Relaxed surfaces of Sc3Ga5O12 (P-1)

Miller indices refer to the conventional cell with roughly a = 7.8 Å, b = 7.9 Å, c = 8.6 Å, alpha = 72.2°, beta = 75.5°, gamma = 67.1°. A slab's termination, or an adsorbate's site, needn't be the most stable one. Unless it was free, the lattice is the bulk crystal's, which may come from another functional.

A (110) slab (20 Ga, 48 O and 12 Sc atoms), relaxed in r2SCAN:
80
Lattice="8.6168 0 0 -0.5096 8.607 0 0 0 25.4945" pbc="T T F"
O 3.199 1.105 7.644
O 7.663 1.324 7.562
O 0.906 3.267 7.642
O 7.127 5.43 7.636
O 4.987 7.448 7.633
O 0.854 7.744 7.557
O 5.363 3.566 7.67
O 3.235 5.571 7.669
Sc 1.119 1.2 7.84
Sc 7.445 3.369 7.881
Ga 5.18 5.504 7.94
Sc 2.911 7.641 7.86
Ga 6.581 0.103 8.428
Ga -0.296 6.591 8.427
Ga 4.287 2.322 8.508
Ga 2.057 4.422 8.509
O 0.87 5.529 9.449
O 5.463 1.21 9.458
O 7.243 7.703 9.482
O 3.158 3.356 9.599
O 5.189 5.511 9.841
O 1.084 1.173 9.852
O 7.458 3.325 9.901
O 2.867 7.653 9.877
Ga 6.303 4.434 10.849
Ga 4.039 6.568 10.83
Ga 2.268 0.168 10.865
Ga 0.025 2.283 10.901
Sc 5.387 1.178 11.53
Sc 0.847 5.457 11.523
Sc 7.165 7.624 11.547
Ga 3.125 3.321 11.567
O 3.35 1.385 11.684
O 1.191 3.442 11.674
O 7.427 5.598 11.689
O 5.13 7.768 11.657
O 5.171 3.313 11.775
O 2.995 5.373 11.765
O 0.69 7.595 11.797
O 7.534 1.162 11.856
O 3.245 3.442 13.638
O 5.609 1.291 13.719
O 0.963 5.616 13.698
O 7.275 7.837 13.729
O 0.972 1.162 13.821
O 7.43 3.219 13.81
O 5.141 5.443 13.837
O 2.843 7.613 13.805
Ga 7.655 1.283 13.928
Sc 3.105 5.587 13.948
Sc 5.393 3.426 13.964
Sc 0.807 7.754 13.971
Ga 4.477 0.17 14.646
Ga 2.138 2.321 14.593
Ga -0.105 4.436 14.629
Ga 6.231 6.643 14.664
O 3.321 1.279 15.594
O 1.079 3.431 15.642
O 7.403 5.558 15.618
O 5.082 7.7 15.653
O 7.622 1.248 15.895
O 5.317 3.394 16.037
O 3.027 5.508 16.013
O 0.783 7.682 16.045
Ga 0.106 0.182 16.986
Ga 6.493 2.282 16.987
Ga 4.199 4.501 17.067
Ga 1.949 6.62 17.067
Sc 3.335 1.234 17.614
Sc 7.359 5.57 17.634
Ga 5.09 7.707 17.555
Sc 1.044 3.404 17.654
O 5.417 1.038 17.825
O 7.035 7.64 17.825
O 1.257 1.337 17.853
O 3.116 3.28 17.932
O 7.581 3.499 17.85
O 0.8 5.467 17.937
O 5.283 5.763 17.861
O 3.143 7.781 17.859
